Relaxed structures from a DFT study of the reaction N-AlMe2* + NH3 → N-AlMe(NH2)* + CH4 (co-reactant's ligand exchange; following N-H* + AlMe3 → N-AlMe2* + CH4; the grafted Al is bonded to one N and two NH2 of the surface) on β-Si3N4(0001) with 6.0 NH2 and 6.0 NH per nm²

They can include metastable forms and reference structures, such as a clean host or a free molecule. Learned potentials proposed many of the starting structures, and made any amorphous part.

A slab (AlCH49N70Si45), relaxed in r2SCAN+rVV10 with the first 60 atoms held:
166
Lattice="13.1581 0 0 -6.5791 11.3953 0 0 0 25" pbc="T T F"
H 10.907 0.976 6
H 6.859 1.361 6
H 1.971 1.461 6
H 4.328 4.775 6
H 0.28 5.159 6
H 8.55 5.26 6
H -2.251 8.573 6
H 6.859 8.958 6
H 1.971 9.058 6
H 4.546 1.866 6.36
H -0.657 2.727 6.36
H 9.268 3.005 6.359
H -2.033 5.664 6.36
H 5.922 6.525 6.36
H 2.69 6.803 6.359
H 4.546 9.463 6.36
H -0.657 10.323 6.36
H -3.89 10.602 6.359
N 8.772 0 7.197
Si 10.487 0.212 7.197
Si 7.731 1.378 7.197
Si 1.52 2.207 7.197
N -0.203 2.392 7.197
N 4.609 2.426 7.197
N 8.752 2.779 7.197
N 2.193 3.798 7.197
Si 3.908 4.011 7.197
Si 1.152 5.177 7.197
Si 8.099 6.006 7.197
N -1.97 6.225 7.197
N 6.376 6.19 7.197
N 2.173 6.577 7.197
N -4.386 7.597 7.197
Si -2.672 7.809 7.197
Si 7.731 8.975 7.197
Si 1.52 9.804 7.197
N -0.203 9.989 7.197
N 4.609 10.023 7.197
N -4.406 10.375 7.197
N 4.386 0 8.649
N 10.985 1.02 8.649
N 1.97 1.372 8.649
N 6.782 1.406 8.649
Si 5.059 1.591 8.649
Si -1.152 2.42 8.649
Si 9.251 3.586 8.649
N -2.193 3.798 8.649
N 4.406 4.818 8.649
N 0.203 5.205 8.649
N 8.549 5.171 8.649
Si -1.52 5.39 8.649
Si 5.427 6.218 8.649
Si 2.672 7.384 8.649
N 4.386 7.597 8.649
N -2.173 8.617 8.649
N 1.97 8.969 8.649
N 6.782 9.003 8.649
Si 5.059 9.188 8.649
Si -1.152 10.017 8.649
Si -3.908 11.183 8.649
N 8.773 0.003 10.122
Si 10.496 0.202 10.096
Si 7.742 1.394 10.098
Si 1.508 2.208 10.101
N -0.214 2.401 10.089
N 4.612 2.405 10.091
N 8.756 2.802 10.098
N 2.192 3.798 10.126
Si 3.913 3.997 10.107
Si 1.158 5.187 10.103
Si 8.086 6.01 10.103
N -1.96 6.214 10.097
N 6.362 6.192 10.096
N 2.181 6.589 10.094
N -4.388 7.603 10.138
Si -2.665 7.798 10.105
Si 7.729 8.989 10.103
Si 1.511 9.809 10.092
N -0.216 9.976 10.099
N 4.612 10.01 10.101
N -4.402 10.387 10.097
N 10.99 1.02 11.532
N 6.795 1.408 11.546
Si 5.075 1.558 11.538
Si -1.159 2.418 11.548
Si 2.679 7.398 11.545
N 1.975 8.978 11.542
N 1.96 1.373 11.552
Si 9.246 3.615 11.559
N -2.19 3.809 11.65
N 4.411 4.79 11.565
N 0.224 5.242 11.566
N 8.535 5.193 11.563
Si -1.499 5.395 11.564
Si 5.409 6.202 11.552
N 4.388 7.599 11.639
N -2.169 8.59 11.57
N 6.778 9.017 11.557
Si 5.048 9.211 11.595
Si -1.147 9.983 11.57
Si -3.913 11.193 11.56
N -2.187 11.364 11.652
N -0.136 2.438 12.917
N 4.564 2.396 12.914
N 8.737 2.756 12.943
N 6.416 6.229 12.929
Si 10.508 0.232 12.999
Si 7.722 1.385 13.009
Si 1.556 2.224 13.012
Si 3.933 3.969 13.039
Si 1.17 5.167 13.022
Si 8.099 6.007 13.032
N -2.028 6.252 12.951
N 2.198 6.541 12.952
Si -2.695 7.822 13.032
Si 7.707 8.959 12.997
Si 1.591 9.848 12.976
N -0.119 9.99 12.957
N 4.551 10.042 12.994
N -4.427 10.326 12.951
N 8.789 0.036 13.153
N 2.215 3.811 13.151
N 8.749 7.603 13.21
H 4.155 1.771 13.606
H 9.522 2.652 13.593
H -0.474 3.116 13.6
H -2.435 5.611 13.629
H 2.958 6.561 13.633
H -3.661 10.261 13.622
H -0.444 10.7 13.616
H 5.9 6.548 13.743
N 10.901 1.248 14.343
N 6.73 1.271 14.423
N 2.123 1.42 14.425
N 0.174 5.094 14.43
N 8.643 5.184 14.445
N -2.259 8.743 14.429
N 2.223 9.028 14.425
H 11.88 1.463 14.467
N 4.528 4.523 14.544
H 1.896 8.064 14.455
H -1.282 8.966 14.548
N 6.672 9.083 14.465
H 1.857 0.472 14.63
H 6.022 1.977 14.57
H 8.398 4.213 14.568
H 5.539 4.437 14.581
H -0.499 5.83 14.58
Al 4.437 9.157 14.648
H 4.316 5.483 14.82
H 6.721 10.057 14.761
H 10.506 0.926 15.214
H 2.244 1.988 15.25
N 4.396 7.37 15.191
H 7.107 8.551 15.216
H 1.871 9.509 15.249
H 7.247 1.093 15.273
H 0.656 4.839 15.28
H 8.63 5.702 15.31
H -2.677 8.428 15.293
H 5.206 7.123 15.752
H 3.612 7.215 15.82
C 4.462 10.257 16.322
H 5.262 11.001 16.401
H 3.531 10.797 16.542
H 4.601 9.57 17.166

A slab (AlCH49N70Si45), relaxed in r2SCAN+rVV10 with the first 60 atoms held:
166
Lattice="13.1581 0 0 -6.5791 11.3953 0 0 0 25" pbc="T T F"
H 10.907 0.976 6
H 6.859 1.361 6
H 1.971 1.461 6
H 4.328 4.775 6
H 0.28 5.159 6
H 8.55 5.26 6
H -2.251 8.573 6
H 6.859 8.958 6
H 1.971 9.058 6
H 4.546 1.866 6.36
H -0.657 2.727 6.36
H 9.268 3.005 6.359
H -2.033 5.664 6.36
H 5.922 6.525 6.36
H 2.69 6.803 6.359
H 4.546 9.463 6.36
H -0.657 10.323 6.36
H -3.89 10.602 6.359
N 8.772 0 7.197
Si 10.487 0.212 7.197
Si 7.731 1.378 7.197
Si 1.52 2.207 7.197
N -0.203 2.392 7.197
N 4.609 2.426 7.197
N 8.752 2.779 7.197
N 2.193 3.798 7.197
Si 3.908 4.011 7.197
Si 1.152 5.177 7.197
Si 8.099 6.006 7.197
N -1.97 6.225 7.197
N 6.376 6.19 7.197
N 2.173 6.577 7.197
N -4.386 7.597 7.197
Si -2.672 7.809 7.197
Si 7.731 8.975 7.197
Si 1.52 9.804 7.197
N -0.203 9.989 7.197
N 4.609 10.023 7.197
N -4.406 10.375 7.197
N 4.386 0 8.649
N 10.985 1.02 8.649
N 1.97 1.372 8.649
N 6.782 1.406 8.649
Si 5.059 1.591 8.649
Si -1.152 2.42 8.649
Si 9.251 3.586 8.649
N -2.193 3.798 8.649
N 4.406 4.818 8.649
N 0.203 5.205 8.649
N 8.549 5.171 8.649
Si -1.52 5.39 8.649
Si 5.427 6.218 8.649
Si 2.672 7.384 8.649
N 4.386 7.597 8.649
N -2.173 8.617 8.649
N 1.97 8.969 8.649
N 6.782 9.003 8.649
Si 5.059 9.188 8.649
Si -1.152 10.017 8.649
Si -3.908 11.183 8.649
N 8.773 0.003 10.122
Si 10.496 0.202 10.096
Si 7.742 1.394 10.098
Si 1.508 2.208 10.101
N -0.214 2.401 10.089
N 4.612 2.405 10.091
N 8.756 2.801 10.098
N 2.192 3.798 10.126
Si 3.913 3.997 10.107
Si 1.158 5.187 10.103
Si 8.086 6.01 10.103
N -1.96 6.214 10.097
N 6.361 6.192 10.097
N 2.181 6.588 10.094
N -4.388 7.602 10.137
Si -2.666 7.798 10.105
Si 7.73 8.989 10.103
Si 1.511 9.81 10.092
N -0.216 9.977 10.099
N 4.611 10.009 10.101
N -4.401 10.387 10.098
N 10.989 1.021 11.532
N 6.794 1.408 11.546
Si 5.075 1.558 11.537
Si -1.159 2.418 11.548
Si 2.679 7.398 11.545
N 1.975 8.978 11.542
N 1.96 1.373 11.552
Si 9.247 3.615 11.558
N 4.411 4.79 11.565
N 0.225 5.242 11.566
N 8.536 5.193 11.562
Si -1.498 5.395 11.564
Si 5.408 6.202 11.552
N 4.388 7.599 11.64
N -2.169 8.59 11.57
N 6.778 9.017 11.556
Si 5.048 9.211 11.595
Si -1.147 9.983 11.57
Si -3.913 11.193 11.56
N -2.19 3.809 11.65
N -2.188 11.364 11.653
N -0.137 2.437 12.918
N 4.565 2.397 12.914
N 8.736 2.757 12.943
N 6.416 6.228 12.929
Si 10.507 0.232 12.998
Si 7.722 1.385 13.009
Si 1.556 2.223 13.012
Si 3.932 3.969 13.038
Si 1.17 5.167 13.022
Si 8.1 6.006 13.032
N -2.026 6.253 12.951
N 2.197 6.542 12.952
Si -2.695 7.822 13.031
Si 7.707 8.958 12.997
Si 1.59 9.848 12.975
N -0.119 9.989 12.956
N 4.552 10.043 12.993
N -4.428 10.326 12.952
N 8.789 0.036 13.152
N 2.214 3.811 13.151
N 8.75 7.603 13.208
H 4.159 1.772 13.607
H 9.52 2.654 13.594
H -0.475 3.113 13.601
H -2.43 5.612 13.631
H 2.954 6.565 13.636
H -3.661 10.26 13.622
H -0.445 10.698 13.617
H 5.901 6.546 13.743
N 10.898 1.249 14.344
N 6.731 1.271 14.423
N 2.124 1.419 14.425
N 0.176 5.094 14.431
N 8.645 5.186 14.445
N -2.261 8.743 14.429
N 2.223 9.031 14.426
H 11.877 1.459 14.473
N 4.525 4.524 14.544
H 1.892 8.069 14.464
N 6.672 9.077 14.466
H 1.861 0.471 14.629
H 6.025 1.978 14.571
H 8.398 4.216 14.573
H 5.536 4.444 14.582
H -0.496 5.831 14.586
H -1.284 8.963 14.554
Al 4.44 9.158 14.647
H 4.308 5.482 14.821
H 6.731 10.047 14.774
H 10.499 0.926 15.213
H 2.249 1.987 15.25
N 4.391 7.371 15.192
H 7.101 8.531 15.209
H 1.876 9.519 15.248
H 7.25 1.093 15.273
H 0.657 4.833 15.28
H 8.636 5.707 15.309
H -2.685 8.432 15.292
H 5.201 7.119 15.753
H 3.608 7.222 15.823
C 4.469 10.257 16.321
H 5.264 11.008 16.393
H 3.535 10.788 16.549
H 4.622 9.571 17.164

A slab (AlCH49N70Si45), relaxed in r2SCAN+rVV10 with the first 60 atoms held:
166
Lattice="13.1581 0 0 -6.5791 11.3953 0 0 0 25" pbc="T T F"
H 10.907 0.976 6
H 6.859 1.361 6
H 1.971 1.461 6
H 4.328 4.775 6
H 0.28 5.159 6
H 8.55 5.26 6
H -2.251 8.573 6
H 6.859 8.958 6
H 1.971 9.058 6
H 4.546 1.866 6.36
H -0.657 2.727 6.36
H 9.268 3.005 6.359
H -2.033 5.664 6.36
H 5.922 6.525 6.36
H 2.69 6.803 6.359
H 4.546 9.463 6.36
H -0.657 10.323 6.36
H -3.89 10.602 6.359
N 8.772 0 7.197
Si 10.487 0.212 7.197
Si 7.731 1.378 7.197
Si 1.52 2.207 7.197
N -0.203 2.392 7.197
N 4.609 2.426 7.197
N 8.752 2.779 7.197
N 2.193 3.798 7.197
Si 3.908 4.011 7.197
Si 1.152 5.177 7.197
Si 8.099 6.006 7.197
N -1.97 6.225 7.197
N 6.376 6.19 7.197
N 2.173 6.577 7.197
N -4.386 7.597 7.197
Si -2.672 7.809 7.197
Si 7.731 8.975 7.197
Si 1.52 9.804 7.197
N -0.203 9.989 7.197
N 4.609 10.023 7.197
N -4.406 10.375 7.197
N 4.386 0 8.649
N 10.985 1.02 8.649
N 1.97 1.372 8.649
N 6.782 1.406 8.649
Si 5.059 1.591 8.649
Si -1.152 2.42 8.649
Si 9.251 3.586 8.649
N -2.193 3.798 8.649
N 4.406 4.818 8.649
N 0.203 5.205 8.649
N 8.549 5.171 8.649
Si -1.52 5.39 8.649
Si 5.427 6.218 8.649
Si 2.672 7.384 8.649
N 4.386 7.597 8.649
N -2.173 8.617 8.649
N 1.97 8.969 8.649
N 6.782 9.003 8.649
Si 5.059 9.188 8.649
Si -1.152 10.017 8.649
Si -3.908 11.183 8.649
N 8.777 0 10.129
Si 10.504 0.193 10.104
Si 7.746 1.393 10.099
Si 1.507 2.21 10.098
N -0.215 2.399 10.085
N 4.619 2.411 10.091
N 8.76 2.799 10.097
N 2.194 3.8 10.131
Si 3.916 3.997 10.1
Si 1.158 5.188 10.1
Si 8.086 6.01 10.104
N -1.966 6.215 10.093
N 6.361 6.193 10.095
N 2.186 6.585 10.09
N 8.764 7.605 10.143
Si -2.671 7.801 10.104
Si 7.721 8.995 10.118
Si 1.511 9.808 10.089
N -0.214 9.982 10.093
N 4.615 9.998 10.12
N -4.401 10.389 10.093
N 11.006 1 11.548
N 1.962 1.377 11.546
Si 5.088 1.574 11.541
Si -1.163 2.416 11.541
Si 2.682 7.391 11.542
N 1.957 8.963 11.537
Si -3.895 11.204 11.541
N 6.806 1.421 11.554
Si 9.247 3.61 11.561
N -2.192 3.807 11.64
N 4.421 4.791 11.554
N 0.218 5.242 11.557
N 8.528 5.184 11.563
Si -1.506 5.394 11.556
Si 5.417 6.205 11.554
N -2.164 8.595 11.562
N 6.785 9.044 11.59
Si 5.05 9.208 11.638
Si -1.154 9.994 11.556
N -2.176 11.385 11.63
N 4.39 7.592 11.657
N 4.562 2.418 12.918
N -0.13 2.482 12.898
N 8.764 2.74 12.948
N 6.421 6.228 12.936
N -2.032 6.253 12.94
N 2.208 6.515 12.942
N -0.138 10.015 12.943
N -4.368 10.339 12.927
Si 10.517 0.217 13.026
Si 7.736 1.381 13.018
Si 1.552 2.215 13.005
Si 3.914 3.989 13.007
Si 1.157 5.159 13.012
Si 8.113 6.02 13.028
Si -2.691 7.829 13.027
Si 7.74 9.002 13.034
Si 1.561 9.848 12.957
N 4.498 9.993 13.053
N 8.788 0.019 13.17
N 2.208 3.802 13.171
N 8.758 7.614 13.2
H 4.157 1.792 13.612
H 9.539 2.64 13.61
H -0.445 3.195 13.558
H -2.456 5.618 13.616
H 3.01 6.387 13.564
H -3.614 10.298 13.611
H -0.461 10.725 13.602
H 6.014 6.814 13.659
H 11.924 1.582 14.213
H 1.844 7.932 14.233
N 10.984 1.227 14.343
N 6.731 1.287 14.424
N 2.095 1.385 14.417
N 4.381 4.825 14.419
N 0.153 5.101 14.413
N 8.673 5.191 14.432
N -2.244 8.737 14.426
N 2.105 8.914 14.369
H 1.804 0.427 14.545
H -0.542 5.823 14.532
N 6.798 9.121 14.492
H 6.056 2.028 14.557
H 8.416 4.222 14.552
H 5.357 4.995 14.594
H -1.268 8.958 14.555
Al 4.101 9.161 14.723
H 6.541 10.069 14.746
H 10.967 0.715 15.223
H 1.678 9.258 15.224
H 7.251 1.118 15.276
H 2.007 1.915 15.274
H 3.872 4.637 15.268
H 0.621 4.879 15.28
H 8.624 5.708 15.298
H -2.682 8.443 15.288
H 7.215 8.666 15.293
H 5.319 6.843 15.429
C 4.588 7.561 15.787
H 3.715 6.989 16.122
N 3.944 10.397 16.1
H 3.183 11.06 16.166
H 5.028 8.01 16.688
H 4.091 10.028 17.03
